Relaxed surfaces of RhRu3 (P63/mmc)

Miller indices refer to the conventional cell with roughly a = 5.4 Å, c = 13.0 Å. A slab's termination, or an adsorbate's site, needn't be the most stable one. Unless it was free, the lattice is the bulk crystal's, which may come from another functional.

A (0001) slab (6 Rh and 18 Ru atoms), relaxed in PBEsol:
24
Lattice="5.3453 0 0 -2.6727 4.6292 0 0 0 25.2512" pbc="T T F"
Rh 2.673 1.543 7.284
Ru 0 1.601 7.304
Ru -1.287 3.829 7.304
Ru 1.287 3.829 7.304
Rh 0 0 9.398
Ru 2.673 0.006 9.363
Ru 1.341 2.312 9.363
Ru 4.004 2.312 9.363
Rh 2.673 1.543 11.54
Ru 0 1.562 11.514
Ru -1.32 3.848 11.514
Ru 1.32 3.848 11.514
Ru 1.353 0.781 13.737
Ru 3.992 0.781 13.737
Rh 0 3.086 13.711
Ru 2.673 3.067 13.737
Rh 0 0 15.853
Ru -1.331 2.318 15.888
Ru 1.331 2.318 15.888
Ru 0 4.623 15.888
Ru 1.386 0.8 17.947
Ru 3.959 0.8 17.947
Ru 2.673 3.029 17.947
Rh 0 3.086 17.967

A (10-10) slab (18 Rh and 54 Ru atoms), relaxed in PBEsol:
72
Lattice="5.3453 0 0 0 12.986 0 0 0 28.3108" pbc="T T F"
Rh 0 9.74 7.28
Ru 2.673 9.74 7.304
Ru 1.36 7.63 8.078
Ru 3.985 7.63 8.078
Ru 1.36 11.849 8.078
Ru 3.985 11.849 8.078
Rh 2.673 1.055 8.822
Rh 2.673 5.438 8.822
Ru 0 1.107 8.858
Ru 0 5.386 8.858
Ru 1.329 3.247 9.484
Ru 4.016 3.247 9.484
Ru 1.328 9.74 9.509
Ru 4.018 9.74 9.509
Rh 0 7.586 10.328
Ru 2.673 7.598 10.279
Rh 0 11.893 10.328
Ru 2.673 11.881 10.279
Ru 1.327 1.122 11.052
Ru 4.018 1.122 11.052
Ru 1.327 5.371 11.052
Ru 4.018 5.371 11.052
Ru 0 3.247 11.798
Rh 2.673 3.247 11.823
Rh 2.673 9.74 11.848
Ru 0 9.74 11.862
Ru 1.332 7.607 12.627
Ru 4.013 7.607 12.627
Ru 1.332 11.872 12.627
Ru 4.013 11.872 12.627
Rh 0 1.079 13.368
Ru 2.673 1.107 13.392
Rh 0 5.414 13.368
Ru 2.673 5.386 13.392
Ru 1.334 3.247 14.132
Ru 4.012 3.247 14.132
Ru 1.339 9.74 14.179
Ru 4.006 9.74 14.179
Ru 0 7.6 14.919
Rh 2.673 7.572 14.943
Ru 0 11.879 14.919
Rh 2.673 11.907 14.943
Ru 1.34 1.114 15.683
Ru 4.005 1.114 15.683
Ru 1.34 5.379 15.683
Ru 4.005 5.379 15.683
Ru 2.673 3.247 16.449
Rh 0 3.247 16.463
Rh 0 9.74 16.488
Ru 2.673 9.74 16.513
Ru 1.346 7.615 17.258
Ru 4 7.615 17.258
Ru 1.346 11.864 17.258
Ru 4 11.864 17.258
Ru 0 1.105 18.032
Rh 2.673 1.093 17.983
Ru 0 5.388 18.032
Rh 2.673 5.4 17.983
Ru 1.345 3.247 18.802
Ru 4 3.247 18.802
Ru 1.344 9.74 18.827
Ru 4.002 9.74 18.827
Rh 0 7.548 19.489
Ru 2.673 7.6 19.453
Rh 0 11.931 19.489
Ru 2.673 11.879 19.453
Ru 1.312 1.137 20.233
Ru 4.033 1.137 20.233
Ru 1.312 5.356 20.233
Ru 4.033 5.356 20.233
Ru 0 3.247 21.007
Rh 2.673 3.247 21.03

A (10-11) slab (18 Rh and 54 Ru atoms), relaxed in PBEsol:
72
Lattice="5.3453 0 0 2.6727 13.7864 0 0 0 26.8117" pbc="T T F"
Ru 2.673 10.198 7.432
Rh 5.345 10.167 7.381
Ru 1.346 0.762 8.017
Ru 3.999 0.762 8.017
Ru 2.673 2.941 8.042
Rh 5.345 3.024 8.04
Rh 2.673 7.593 7.969
Ru 5.345 7.567 7.97
Ru 1.294 5.354 8.051
Ru 4.052 5.354 8.051
Ru 3.98 11.97 8.658
Ru 6.71 11.97 8.658
Ru 4.015 9.33 9.406
Ru 6.675 9.33 9.406
Ru 1.348 2.197 10.098
Ru 3.998 2.197 10.098
Ru 5.345 4.582 10.128
Ru 1.339 6.847 10.119
Ru 4.006 6.847 10.119
Rh 2.673 13.728 10.141
Ru 5.345 13.746 10.102
Rh 2.673 4.554 10.168
Ru 2.673 11.213 10.844
Rh 5.345 11.187 10.847
Rh 2.673 8.601 11.61
Ru 5.345 8.593 11.585
Rh 2.673 1.481 12.312
Ru 5.345 1.458 12.327
Ru 1.34 3.802 12.338
Ru 4.006 3.802 12.338
Ru 2.673 6.066 12.335
Rh 5.345 6.067 12.327
Ru 4.008 12.962 12.298
Ru 6.683 12.962 12.298
Ru 4.001 10.436 13.021
Ru 6.69 10.436 13.021
Ru 4.001 7.81 13.791
Ru 6.69 7.81 13.791
Ru 1.333 0.658 14.473
Ru 4.012 0.658 14.473
Ru 2.673 3.002 14.485
Rh 5.345 2.979 14.5
Ru 1.338 5.285 14.513
Ru 4.008 5.285 14.513
Ru 2.673 12.181 14.477
Rh 5.345 12.18 14.485
Rh 2.673 9.646 15.201
Ru 5.345 9.653 15.227
Ru 2.673 7.034 15.967
Rh 5.345 7.059 15.965
Rh 2.673 13.693 16.644
Ru 1.325 2.263 16.713
Ru 4.02 2.263 16.713
Rh 2.673 4.519 16.671
Ru 5.345 4.501 16.71
Ru 4.006 11.4 16.693
Ru 6.684 11.4 16.693
Ru 5.345 13.665 16.684
Ru 4.015 8.916 17.406
Ru 6.675 8.916 17.406
Ru 1.365 6.276 18.154
Ru 3.98 6.276 18.154
Rh 2.673 1.436 18.771
Ru 5.345 1.519 18.77
Ru 1.327 3.699 18.795
Ru 4.019 3.699 18.795
Rh 2.673 10.654 18.842
Ru 5.345 10.68 18.841
Ru 4.052 12.893 18.761
Ru 6.639 12.893 18.761
Ru 2.673 8.048 19.38
Rh 5.345 8.08 19.431

A (20-21) slab (30 Rh and 90 Ru atoms), relaxed in PBEsol with the first 48 atoms held:
120
Lattice="5.3453 0 0 2.6727 26.3813 0 0 0 26.956" pbc="T T F"
Ru 2.673 0.012 11.783
Rh 2.673 8.776 11.769
Ru 5.345 8.776 11.767
Ru 4.016 13.205 11.77
Ru 6.674 13.205 11.77
Ru 4.01 21.967 11.77
Ru 6.68 21.967 11.77
Rh 2.673 26.359 11.768
Ru 2.673 19.733 12.146
Rh 5.345 19.696 12.148
Ru 1.329 6.54 12.158
Ru 4.016 6.54 12.158
Ru 2.673 4.211 12.531
Rh 5.345 4.249 12.529
Ru 4.016 17.404 12.519
Ru 6.674 17.404 12.519
Ru 1.335 1.978 12.908
Ru 4.01 1.978 12.908
Ru 1.329 10.74 12.907
Ru 4.016 10.74 12.907
Rh 2.673 15.168 12.908
Ru 5.345 15.168 12.91
Ru 2.673 23.933 12.894
Rh 5.345 23.967 12.909
Ru 1.338 8.37 14.048
Ru 4.008 8.37 14.048
Rh 5.345 12.762 14.047
Rh 2.673 21.561 14.048
Ru 5.345 21.561 14.046
Ru 4.016 25.989 14.049
Ru 6.674 25.989 14.049
Ru 2.673 12.796 14.062
Rh 2.673 6.099 14.427
Ru 5.345 6.136 14.425
Ru 4.016 19.325 14.437
Ru 6.674 19.325 14.437
Ru 1.344 3.808 14.798
Ru 4.002 3.808 14.798
Ru 2.673 16.996 14.81
Rh 5.345 17.033 14.808
Ru 2.673 1.571 15.189
Rh 5.345 1.572 15.187
Ru 5.345 10.336 15.173
Rh 2.673 10.37 15.188
Ru 4.01 14.762 15.186
Ru 6.68 14.762 15.186
Ru 4.016 23.524 15.186
Ru 6.674 23.524 15.186
Ru 2.673 9.569 7.295
Rh 5.345 9.575 7.273
Ru 1.367 7.353 7.688
Ru 3.979 7.353 7.688
Ru 5.345 4.995 8.078
Rh 2.673 5.058 8.054
Ru 1.325 2.832 8.399
Ru 4.02 2.832 8.399
Ru 1.361 11.516 8.424
Ru 3.985 11.516 8.424
Ru 1.326 9.183 9.46
Ru 4.019 9.183 9.46
Ru 1.345 0.407 9.588
Ru 4 0.407 9.588
Rh 2.673 13.544 9.565
Ru 5.345 13.593 9.612
Ru 2.673 22.359 9.57
Rh 5.345 22.368 9.554
Ru 2.673 6.942 9.859
Rh 5.345 6.922 9.904
Ru 3.977 20.167 9.97
Ru 6.713 20.167 9.97
Ru 1.331 4.595 10.225
Ru 4.015 4.595 10.225
Rh 2.673 17.855 10.327
Ru 5.345 17.781 10.352
Ru 5.345 2.345 10.593
Rh 2.673 2.364 10.633
Ru 2.673 11.157 10.593
Rh 5.345 11.169 10.646
Ru 4.016 15.58 10.608
Ru 6.674 15.58 10.608
Ru 3.981 24.351 10.628
Ru 6.71 24.351 10.628
Ru 2.673 7.959 16.35
Rh 5.345 7.958 16.329
Ru 1.329 12.401 16.348
Ru 4.016 12.401 16.348
Rh 5.345 25.562 16.306
Ru 4.017 21.15 16.353
Ru 6.674 21.15 16.353
Ru 2.673 25.571 16.359
Rh 2.673 18.875 16.625
Ru 5.345 18.961 16.606
Ru 1.348 5.744 16.718
Ru 3.997 5.744 16.718
Ru 3.966 16.558 16.996
Ru 6.725 16.558 16.996
Rh 2.673 3.423 17.063
Ru 5.345 3.403 17.105
Ru 2.673 14.389 17.442
Rh 5.345 14.374 17.449
Ru 5.345 23.134 17.352
Rh 2.673 23.183 17.396
Ru 1.346 1.16 17.496
Ru 4 1.16 17.496
Ru 1.34 9.961 17.499
Ru 4.005 9.961 17.499
Rh 2.673 11.942 18.51
Ru 5.345 11.943 18.478
Ru 3.981 25.214 18.529
Ru 6.71 25.214 18.529
Ru 1.339 7.543 18.614
Ru 4.006 7.543 18.614
Ru 2.673 5.332 18.887
Rh 5.345 5.276 18.909
Ru 1.313 2.992 19.269
Ru 4.033 2.992 19.269
Ru 2.673 9.456 19.579
Rh 5.345 9.526 19.621
Rh 2.673 0.766 19.688
Ru 5.345 0.769 19.665
